Relaxed structures: R-3m NaInS2(10-14) on R-3m NaHoS2(10-14)

1 cell of NaInS2(10-14) on 1 of NaHoS2(10-14), with [1-210] along [1-210]; the film is strained by +3.3% and +0.9% in the plane and −1.1% along its normal. The learned potential PET-MAD placed the film on the substrate, for up to three pairs of terminations. DFT then relaxed up to 6 Å on each side of the interface, with the rest of the substrate held and the rest of the film rigid, and the same atoms of each slab alone.

The interface (7 Ho, 7 In, 14 Na and 28 S atoms), relaxed in r2SCAN+rVV10:
56
Lattice="3.9324 0 0 0 7.9703 0 0 0 50.4" pbc="T T F"
S 1.969 6.377 7.067
Na 0.003 4.295 7.194
S 1.967 2.114 7.274
Ho 0.002 0.184 7.358
S 0 0.345 10.003
Ho 1.966 2.267 10.005
Na 1.965 6.213 9.995
S 3.931 4.143 10.095
Na 0 0.209 12.844
S 1.966 2.31 12.769
Ho 0 4.194 12.844
S 1.966 6.079 12.919
Na 1.966 2.15 15.643
S 0 4.25 15.568
Ho 1.966 6.135 15.643
S 0 0.049 15.718
Ho 0 0.105 18.442
Na 0 4.09 18.442
S 1.966 6.191 18.367
S 1.966 1.989 18.517
S 3.931 0.175 21.173
Ho 1.965 2.058 21.25
S 3.931 3.944 21.335
Na 1.965 6.045 21.254
S 1.964 2.119 23.979
Na 3.929 0.003 24.06
Ho 3.93 4.008 24.067
S 1.963 5.892 24.172
Na 1.96 1.883 26.826
S 3.929 4.052 26.782
In 1.962 5.875 26.841
S 3.928 7.687 26.93
S 1.962 5.913 29.459
Na 3.928 3.748 29.559
In 3.928 7.726 29.555
S 1.962 1.576 29.653
S 3.928 7.744 32.174
In 1.962 1.588 32.267
Na 1.962 5.574 32.27
S 3.929 3.403 32.365
S 1.962 1.624 34.884
In 3.928 3.438 34.978
Na 3.928 7.424 34.98
S 1.963 5.254 35.076
S 3.928 3.474 37.595
Na 1.962 1.305 37.691
In 1.962 5.289 37.689
S 3.929 7.105 37.786
S 1.962 5.317 40.325
S 1.964 0.992 40.388
In 3.929 7.118 40.412
Na 3.929 3.164 40.451
In 1.965 1.159 42.898
S 3.928 7.255 43.031
Na 1.966 5.012 43.174
S 0 2.793 43.324

The strained slab of R-3m NaInS2(10-14) alone (7 In, 7 Na and 14 S atoms), relaxed in r2SCAN+rVV10:
28
Lattice="3.9324 0 0 0 7.9703 0 0 0 30.24" pbc="T T F"
S 3.931 4.109 6.774
Na 1.962 1.888 6.927
S 3.925 7.616 7.069
In 1.964 5.743 7.202
Na 3.927 3.735 9.651
S 1.961 5.908 9.713
In 3.927 7.754 9.687
S 1.961 1.584 9.776
S 3.927 7.769 12.316
In 1.961 1.613 12.409
Na 1.961 5.599 12.412
S 3.928 3.429 12.507
S 1.96 1.649 15.026
In 3.927 3.463 15.12
Na 3.927 7.449 15.122
S 1.962 5.279 15.218
S 3.927 3.5 17.737
Na 1.961 1.33 17.833
In 1.961 5.314 17.831
S 3.928 7.13 17.928
S 1.963 1.018 20.53
S 1.961 5.342 20.467
Na 3.928 3.19 20.593
In 3.928 7.144 20.554
In 1.964 1.185 23.04
S 3.927 7.281 23.173
Na 1.965 5.037 23.316
S 3.932 2.818 23.466
